Relaxed structures: amorphous Zn75Ga20W5 oxide

A learned potential made each cell by melting and quenching, and DFT then relaxed it at 0 K.

A cell of the glass, with its volume free (Ga10O56W2Zn35), relaxed in r2SCAN+rVV10:
103
Lattice="10.8468 0 0 0 10.8468 0 0 0 10.8468" pbc="T T T"
O 9.457 1.89 0.041
Zn 6.923 5.992 0.02
O 6.746 10.385 0.235
Ga 5.163 3.317 0.308
Zn 1.326 6.652 0.284
O 3.636 4.402 0.607
O 4.017 9.805 0.612
O 6.965 3.049 0.759
Ga 1.968 3.624 0.834
O 3.256 7.14 0.788
O 0.745 4.968 1.066
O 1.283 8.567 1.253
Zn 10.638 9.719 1.484
Zn 9.77 4.933 1.694
O 6.007 6.07 1.665
O 8.971 8.616 1.78
W 3.024 8.938 1.795
O 4.836 2.242 1.889
Zn 9.567 1.568 1.996
Zn 7.12 9.831 1.958
Zn 4.087 6.028 2.108
O 2.112 2.744 2.447
Zn 6.644 2.214 2.513
O 7.847 0.782 2.687
O 9.892 3.26 2.846
O 2.546 10.312 2.844
O 10.473 0.095 2.929
O 8.512 5.876 2.889
Ga 3.794 3.008 3.186
Ga 6.678 5.357 3.213
O 3.815 8.007 3.212
Ga 8.552 7.672 3.301
O 4.461 4.77 3.5
Zn 0.74 3.045 3.737
O 7.245 9.046 3.736
Zn 1.245 0.136 4.039
O 6.959 3.619 3.968
Zn 8.647 10.67 4.087
O 1.143 7.04 4.165
Zn 8.847 3.617 4.458
O 6.457 6.459 4.738
O 4.104 2.257 4.824
O 1.93 4.246 4.905
O 9.451 7.726 4.933
Zn 2.842 8.278 5.002
O 10.179 4.955 5.078
O 1.065 1.712 5.154
Zn 4.655 5.694 5.201
Zn 6.045 8.452 5.204
W 0.96 5.72 5.33
Zn 5.748 3.077 5.471
O 1.335 9.57 5.506
Ga 10.418 9.001 5.825
O 9.41 10.56 5.768
O 3.035 6.47 5.927
O 4.383 9.221 6.036
Zn 2.649 2.548 6.052
O 8.859 2.458 6.073
Zn 8.193 6.807 6.06
Zn 10.423 1.337 6.276
O 5.996 1.702 6.834
O 5.357 4.606 6.828
Zn 4.798 0.227 6.859
O 6.888 7.989 6.93
O 0.674 6.112 7.087
Zn 7.779 1.228 7.305
Zn 1.786 10.432 7.296
Zn 8.943 3.821 7.414
O 3.064 1.015 7.48
Zn 3.502 5.49 7.6
O 8.269 5.597 7.562
O 10.389 8.608 7.628
O 2.691 3.651 7.747
Zn 6.371 6.156 7.876
Ga 4.15 8.589 7.876
O 0.193 0.657 8.073
Zn 5.85 3.28 8.309
O 2.404 8.917 8.281
O 4.678 6.933 8.463
Zn 1.083 7.55 8.499
O 5.249 9.954 8.547
O 8.188 10.625 8.493
Zn 1.1 4.624 8.593
Zn 7.008 8.98 8.613
Ga 9.966 10.068 8.615
O 7.714 2.795 8.708
O 10.348 3.722 8.735
Ga 3.068 2.219 8.906
Zn 9.29 6.036 9.147
O 2.235 5.968 9.278
Zn 0.032 2.013 9.521
O 4.734 2.039 9.731
O 7.626 7.462 9.743
O 5.676 4.751 9.789
O 10.633 7.123 9.975
O 1.791 2.411 10.243
Zn 4.034 5.999 10.165
Zn 5.097 0.076 10.265
Ga 8.293 3.307 10.378
Zn 8.284 0.369 10.461
O 9.925 9.976 10.466
O 8.721 5.044 10.809
Zn 9.13 8.124 10.765

A cell of the glass, with its volume free (Ga8O55W3Zn34), relaxed in r2SCAN+rVV10:
100
Lattice="10.6153 0 0 0 10.6153 0 0 0 10.6153" pbc="T T T"
O 7.711 4.829 0.128
Zn 9.525 9.122 0.075
Zn 4.309 9.971 0.051
O 9.757 3.062 0.179
Zn 7.182 0.174 0.274
Zn 1.986 7.873 0.6
O 1.933 1.868 0.731
Ga 5.476 2.487 0.69
Zn 4.432 5.638 0.655
O 5.928 6.952 0.706
W 9.127 5.643 0.817
O 8.574 7.372 0.997
O 8.945 10.595 1.193
Zn 0.686 3.067 1.534
O 3.242 9.402 1.501
O 7.033 1.919 1.573
Zn 8.942 1.891 1.622
O 6.452 9.377 1.666
Zn 1.982 0.275 1.864
W 6.731 7.686 2.238
O 4.614 2.31 2.279
O 1.481 7.156 2.329
O 9.72 5.117 2.447
O 4.054 5.155 2.489
O 1.718 4.047 2.904
O 7.106 5.832 2.937
Zn 9.171 9.855 2.946
O 0.502 10.062 2.853
Ga 2.392 5.788 3.003
O 10.136 2.351 3.091
Zn 4.224 9.419 3.153
Zn 6.12 1.523 3.295
Ga 3.238 2.942 3.285
O 5.282 7.713 3.362
O 8.207 8.196 3.403
O 2.408 1.309 3.539
Zn 1.279 8.54 3.699
Zn 5.199 5.754 3.855
Zn 9.275 6.582 3.907
O 5.381 0.007 4.22
Zn 0.454 0.95 4.177
Zn 10.613 3.843 4.239
Zn 7.588 4.451 4.276
O 2.876 9.275 4.585
O 9.176 -0.001 4.809
O 7.141 2.546 4.751
O 2.823 6.236 4.814
O 0.026 7.608 4.884
O 4.013 3.191 4.986
O 9.226 4.975 5.103
Zn 3.067 0.538 5.23
O 6.015 5.271 5.516
Ga 8.242 1.339 5.713
O 1.203 4.219 5.707
Zn 3.402 7.844 5.718
Zn 9.222 8.701 5.761
Zn 3.155 4.615 5.92
Zn 0.971 6.203 5.867
Ga 5.712 9.948 5.89
O 1.36 1.132 5.998
Zn 5.69 3.304 5.957
O 5.308 8.17 6.2
O 8.156 7.198 6.508
Ga 6.417 6.736 6.63
O 7.1 0.201 6.709
O 4.28 0.134 6.886
O 9.432 1.996 6.956
Zn 1.469 2.82 6.997
Zn 9.198 5.572 7.035
Zn 0.131 0.366 7.161
O 2.486 8.144 7.458
O 9.818 9.4 7.486
O 0.264 6.36 7.648
O 3.142 5.284 7.729
O 5.707 3.14 7.831
Ga 3.465 9.549 8.083
Zn 8.188 10.271 8.225
Zn 4.901 1.435 8.298
O 2.978 2.322 8.335
O 8.564 4.152 8.279
Zn 0.534 8.164 8.291
O 6.003 6.255 8.397
O 0.563 3.594 8.585
Zn 3.871 6.879 8.645
Zn 4.012 3.918 8.714
W 9.522 2.675 8.935
O 0.168 1.129 9.005
Zn 6.708 4.464 9.028
Zn 1.374 5.398 8.984
O 4.72 8.66 9.177
O 8.177 1.458 9.277
O 2.729 10.434 9.469
Ga 1.899 1.442 9.581
Zn 6.479 7.789 9.572
O 7.733 9.201 9.709
O 0.581 8.564 10.14
O 5.374 0.954 10.173
O 5.08 4.006 10.347
O 2.863 6.31 10.262
O 10.514 5.717 10.366

A cell of the glass, with its volume free (Ga10O56W2Zn35), relaxed in r2SCAN+rVV10:
103
Lattice="10.8221 0 0 0 10.8221 0 0 0 10.8221" pbc="T T T"
O 6.813 2.288 0.162
O 7.705 7.828 0.249
O 5.517 10.035 0.368
O 8.362 10.595 0.542
O 0.735 0.501 0.556
Zn 9.382 8.634 0.603
Zn 1.938 2.11 0.801
O 3.751 1.573 1.076
Zn 3.878 10.441 1.167
O 5.194 4.07 1.304
O 4.656 7.385 1.273
O 1.964 6.334 1.437
Zn 6.285 8.546 1.422
O 2.25 9.435 1.364
Ga 9.87 2.752 1.631
O 8.447 3.962 1.82
Ga 6.69 3.199 1.871
O 0.796 3.232 2.009
Zn 4.748 5.66 2.147
Ga 7.857 0.36 2.22
Zn 2.908 7.851 2.215
Ga 0.759 10.286 2.175
O 10.234 9.025 2.265
Zn 1.102 5.104 2.627
O 10.051 5.737 2.634
O 9.31 1.39 2.716
O 6.49 1.564 2.835
Zn 4.508 1.583 2.914
O 7.361 9.578 3.046
O 7.514 6.751 3.149
O 4.264 10.366 3.171
W 8.473 5.246 3.342
Zn 8.861 8.293 3.369
O 0.956 0.472 3.637
Zn 1.582 2.287 3.749
O 6.928 4.05 3.724
O 3.405 2.638 3.984
O 4.476 5.627 4.037
O 3.073 8.24 4.127
O 1.518 5.618 4.449
Zn 10.095 1.229 4.656
Ga 3.084 6.498 4.837
Zn 6.929 2.284 4.854
W 4.264 9.728 4.889
Zn 7.219 10.288 4.89
O 8.999 4.994 5.025
O 0.292 2.906 5.059
O 9.548 7.61 5.057
Zn 5.881 4.974 5.17
Zn 10.714 6.118 5.299
O 5.462 0.221 5.366
O 8.27 1.073 5.42
O 5.338 8.415 5.495
Zn 3.72 3.111 5.735
Zn 9.985 9.244 5.887
O 5.63 3.145 6.065
O 3.053 10.233 6.137
O 0.09 0.021 6.182
Zn 7.955 7.336 6.331
O 8.049 9.301 6.302
O 6.554 6.058 6.593
Ga 0.672 3.679 6.651
O 3.345 6.492 6.659
Zn 5.036 7.281 7.086
Ga 1.542 10.031 7.09
O 2.497 3.355 7.182
O 0.25 5.477 7.154
O 0.715 8.387 7.253
Zn 7.845 10.762 7.561
Zn 1.743 6.782 7.678
Zn 10.446 1.044 7.788
Zn 5.677 2.342 7.832
O 10.514 2.881 8.001
O 8.636 7.371 8.297
Zn 6.305 5.209 8.431
O 7.391 1.587 8.511
O 1.47 0.271 8.589
Zn 2.673 1.778 8.565
Zn 9.543 5.597 8.553
Zn 10.121 8.597 8.629
O 6.588 9.697 8.732
O 9.51 10.447 8.738
Zn 3.134 4.507 8.837
O 4.485 1.213 8.885
O 4.965 3.92 8.958
O 7.999 4.534 8.961
O 5.606 7.035 8.979
Zn 4.696 10.13 9.146
Ga 7.166 8.03 9.33
O 3.232 8.965 9.328
O 2.502 6.252 9.436
Ga 8.039 2.895 9.685
Zn 0.312 3.577 9.722
O 2.169 3.107 9.95
Zn 6.831 0.333 10.237
O 10.626 5.36 10.162
Zn 4.04 7.401 10.185
Zn 1.686 9.769 10.217
O 0.248 8.259 10.324
Zn 9.898 0.489 10.433
O 9.66 2.478 10.597
Zn 4.777 2.752 10.613
Ga 1.07 6.556 10.672

A cell of the glass, with its volume free (Ga10O56W2Zn35), relaxed in r2SCAN+rVV10:
103
Lattice="10.8071 0 0 0 10.8071 0 0 0 10.8071" pbc="T T T"
O 5.32 2.752 0.085
Zn 6.878 3.884 0.122
Zn 1.363 5.05 0.108
Ga 1.714 9.435 0.22
Zn 9.989 3.788 0.329
O 5.858 9.812 0.262
W 5.565 0.846 0.423
Zn 2.212 1.861 0.403
O 5.917 5.518 0.408
O 8.551 7.122 0.426
O 1.021 0.295 0.5
O 3.137 5.38 0.515
O 9.05 10.212 0.539
O 0.463 8.102 0.573
Ga 10.111 0.853 0.763
O 3.766 0.824 0.896
Zn 4.668 8.358 0.946
O 1.086 3.246 1.035
O 8.369 3.991 1.412
Zn 9.419 8.649 1.393
O 2.974 9.081 1.479
O 0.073 5.564 1.707
O 6.278 1.038 2.041
Zn 8.981 5.856 1.996
Zn 3.638 4.573 2.106
Zn 6.169 5.74 2.334
Zn 0.856 7.261 2.291
O 9.942 1.556 2.472
O 5.114 7.336 2.537
Zn 0.572 3.95 2.833
Zn 3.094 10.592 2.764
Zn 8.579 2.891 3.023
O 5.22 4.197 3.13
O 9.575 7.799 3.083
Zn 5.403 2.246 3.299
O 7.627 9.572 3.434
O 2.329 4.433 3.493
O 7.734 6.165 3.586
O 1.245 10.368 3.574
O 3.813 1.326 3.832
Ga 0.08 0.89 3.942
O 1.59 7.322 3.98
O 7.193 2.255 4.177
O 9.787 4.06 4.153
Ga 4.75 7.713 4.277
W 8.084 8.047 4.252
Zn 7.53 0.37 4.433
O 3.811 9.303 4.421
Ga 2.306 5.812 4.673
O 1.06 2.23 4.811
Zn 1.731 9.045 4.842
O 9.446 0.589 5.098
Zn 5.001 4.563 5.063
O 6.435 7.833 5.095
Zn 8.36 5.011 5.161
O 4.027 6.279 5.237
Ga 2.852 2.031 5.257
Zn 0.203 3.782 5.68
O 9.015 8.375 5.732
Ga 4.371 10.349 5.845
O 6.003 0.423 5.872
O 6.694 4.342 6.044
Zn 6.711 2.406 6.053
O 3.709 3.456 6.09
O 1.372 5.28 6.207
O 2.941 0.565 6.449
O 1.318 8.441 6.646
O 9.323 5.795 6.693
Zn 0.182 6.801 6.718
Ga 9.598 1.243 6.781
O 10.347 2.915 7.331
Zn 3.068 4.838 7.347
O 4.339 9.106 7.262
O 7.875 1.568 7.396
Zn 8.416 7.794 7.553
Zn 6.4 0.246 7.862
O 10.675 0.282 7.929
Zn 6.536 4.924 7.891
Zn 2.918 7.982 7.912
Ga 0.47 9.392 8.041
Zn 9.517 4.592 8.196
O 6.963 6.76 8.286
Zn 5.71 8.286 8.259
O 7.358 9.418 8.326
Zn 3.102 0.291 8.414
O 10.188 7.949 8.438
O 4.743 4.526 8.618
O 2.775 6.253 8.636
Zn 0.588 2.007 8.806
O 4.895 0.827 8.964
Zn 4.341 2.724 9.14
O 7.836 4.111 9.144
O 2.032 9.504 9.138
O 2.428 2.093 9.211
Zn 8.221 2.232 9.194
O 10.628 5.088 9.727
Ga 4.23 5.849 9.92
O 4.927 7.582 9.953
Zn 10.213 6.959 10.12
Zn 7.699 9.909 10.114
O 7.171 1.055 10.206
O 9.918 2.073 10.154
Zn 6.943 6.844 10.259

A cell of the glass, with its volume free (Ga8O55W3Zn34), relaxed in r2SCAN+rVV10:
100
Lattice="10.6663 0 0 0 10.6663 0 0 0 10.6663" pbc="T T T"
O 5.334 7.025 0.092
O 9.388 4.047 0.467
O 6.34 4.254 0.63
O 3.282 5.229 0.788
Zn 0.473 3.073 0.931
Zn 1.958 6.566 0.907
O 2.483 8.425 0.98
Zn 5.411 10.282 1.009
O 9.688 9.385 1.224
Zn 0.079 0.366 1.349
O 7.12 0.526 1.285
O 1.571 1.505 1.333
O 6.896 8.589 1.58
Zn 7.897 4.381 1.71
Zn 3.361 1.73 1.846
Zn 4.854 4.705 1.784
O 0.36 6.578 1.985
O 4.119 10.641 2.349
Ga 8.165 9.979 2.468
O 4.793 2.756 2.62
Zn 10.391 8.23 2.689
Zn 2.888 9.132 2.689
Zn 6.457 1.741 2.794
O 0.335 3.647 2.857
O 9.711 0.504 3.118
Ga 10.341 5.366 3.123
O 7.771 3.048 3.235
O 8.505 5.593 3.199
Zn 9.568 2.362 3.433
O 4.675 5.353 3.594
O 8.774 8.641 3.742
O 1.249 8.852 3.831
O 6.926 0.025 3.858
O 4.133 8.574 4.089
Zn 5.061 10.242 4.121
Zn 4.612 3.537 4.388
Zn 0.422 10.492 4.399
Ga 4.604 6.877 4.539
Zn 7.976 7.045 4.493
Zn 1.138 3.579 4.725
Zn 8.023 4.197 4.806
O 0.491 5.675 4.797
O 4.357 1.198 5.008
O 1.487 1.412 4.957
Zn 1.482 7.374 5.083
Zn 8.11 10.092 5.237
O 9.843 3.192 5.29
O 6.223 7.026 5.381
O 2.979 3.456 5.48
O 6.176 3.475 5.801
O 3.24 6.797 5.912
O 8.471 5.696 5.995
O 9.994 10.462 6.01
W 2.91 1.336 6.113
Zn 9.65 1.67 6.395
O 7.594 1.199 6.54
O 8.167 8.617 6.519
O 2.704 10.281 6.544
Ga 10.267 5.646 6.566
Zn 3.159 4.923 6.731
O 0.291 7.557 6.799
Zn 3.586 8.574 6.795
Ga 6.54 7.949 6.943
O 5.353 9.33 7.023
W 6.425 2.362 7.225
Ga 9.841 8.997 7.177
O 1.293 5.101 7.292
O 4.764 1.682 7.468
O 2.287 2.081 7.723
Zn 7.744 5.47 7.88
O 10.098 2.149 8.163
Zn 0.85 3.443 8.16
O 7.2 3.614 8.35
O 9.572 5.089 8.322
Zn 1.526 6.823 8.259
O 6.521 6.85 8.444
O 3.936 4.773 8.508
O 3.19 7.819 8.645
Zn 5.609 10.408 8.559
O 9.721 9.582 8.884
Zn 0.091 0.586 9.129
O 6.669 1.334 9.139
Zn 4.625 6.442 9.053
Zn 3.042 1.183 9.44
O 1.766 10.438 9.428
Zn 8.983 3.056 9.497
O 7.057 9.296 9.621
O 1.273 3.891 10.001
Ga 3.102 4.093 10.039
O 0.714 6.976 9.974
Ga 2.874 9.093 10.013
O 4.381 10.22 10.037
Zn 8.078 0.343 10.19
Zn 10.16 5.508 10.164
Zn 5.933 2.716 10.324
Zn 10.124 8.365 10.323
O 3.971 2.486 10.466
O 9.658 1.334 10.618
O 8.486 6.888 10.556
W 6.939 7.794 10.627

A cell of the glass, with its volume free (Ga10O56W2Zn35), relaxed in r2SCAN+rVV10:
103
Lattice="10.8993 0 0 0 10.8993 0 0 0 10.8993" pbc="T T T"
Zn 10.486 4.196 0.109
O 0.38 8.691 0.058
O 5.189 9.699 0.124
Zn 5.521 5.92 0.244
O 0.185 2.412 0.403
O 8.856 7.063 0.42
Zn 3.748 0.04 0.479
O 4.102 1.855 0.486
O 1.068 5.755 0.514
Zn 9.264 8.99 0.497
O 4.027 7.168 0.587
O 8.008 1.061 0.663
Zn 1.51 9.191 1.498
Zn 4.647 8.578 1.673
O 6.536 5.811 1.792
Ga 8.376 5.99 1.788
O 9.802 4.797 1.971
Ga 0.413 1.783 2.102
O 3.207 9.821 2.134
Zn 4.124 2.441 2.247
Zn 0.367 6.084 2.315
O 8.906 9.643 2.292
O 0.723 10.848 2.34
Zn 8.441 0.708 2.518
O 2.022 2.324 2.879
O 5.96 8.939 2.944
O 4.242 4.187 3.022
O 0.699 7.971 3.047
O 9.805 1.939 3.159
Ga 5.931 4.846 3.245
Ga 7.717 8.518 3.221
Zn 2.534 0.359 3.301
O 7.15 3.469 3.257
O 8.525 6.878 3.421
Zn 9.085 3.697 3.489
Zn 10.533 9.667 3.483
O 4.492 1.026 3.705
Zn 2.493 3.916 3.893
O 7.211 0.385 4.045
O 1.204 5.351 3.978
Ga 5.539 10.423 3.993
Ga 1.245 7.146 4.634
Zn 6.95 2.245 4.728
O 5.861 5.93 4.789
O 7.845 8.889 5.011
O 10.164 10.489 5.176
O 2.233 0.344 5.265
O 9.128 4.394 5.35
Zn 4.892 7.44 5.44
O 2.823 7.584 5.443
Zn 0.421 1.037 5.534
Zn 0.14 4.68 5.547
Zn 8.947 7.423 5.457
O 4.887 9.405 5.468
Zn 3.802 1.554 5.622
Ga 8.352 10.641 5.614
O 3.091 3.357 5.7
Zn 4.59 4.529 5.846
O 10.74 7.039 5.793
Zn 2.915 9.553 5.808
O 6.283 3.613 6.008
Zn 7.443 5.218 5.95
O 8.053 1.523 6.248
O 0.206 2.719 6.343
O 5.311 1.028 6.67
Zn 9.233 2.916 6.847
O 1.259 5.239 7.144
O 4.416 6.061 7.112
Zn 5.83 10.168 7.125
O 8.282 6.544 7.232
Zn 1.865 3.38 7.308
Zn 2.548 6.67 7.319
O 7.893 9.947 7.31
Ga 6.347 2.376 7.489
O 2.179 9.242 7.537
Zn 10.456 6.209 7.65
O 4.959 3.341 8.347
O 7.867 3.329 8.268
Zn 7.505 8.044 8.28
O 5.68 8.824 8.459
Zn 9.232 10.522 8.527
Ga 5.006 5.144 8.604
O 10.861 7.887 8.619
O 2.145 2.342 8.833
O 0.257 10.653 8.828
Zn 8.102 5.135 9.134
W 1.263 9.143 9.072
O 9.51 1.562 9.214
O 2.56 7.351 9.212
O 6.607 1.26 9.269
O 10.019 5.189 9.356
O 6.415 6.022 9.418
Zn 0.626 1.605 9.604
Zn 4.24 8.491 9.704
Zn 3.725 2.807 9.8
O 8.315 9.356 9.791
Zn 6.594 10.186 9.925
W 8.027 2.108 10.105
O 3.892 4.883 10.151
O 2.568 9.866 10.178
Zn 10.541 6.845 10.375
Ga 2.673 6.175 10.674
O 8.044 3.74 10.836
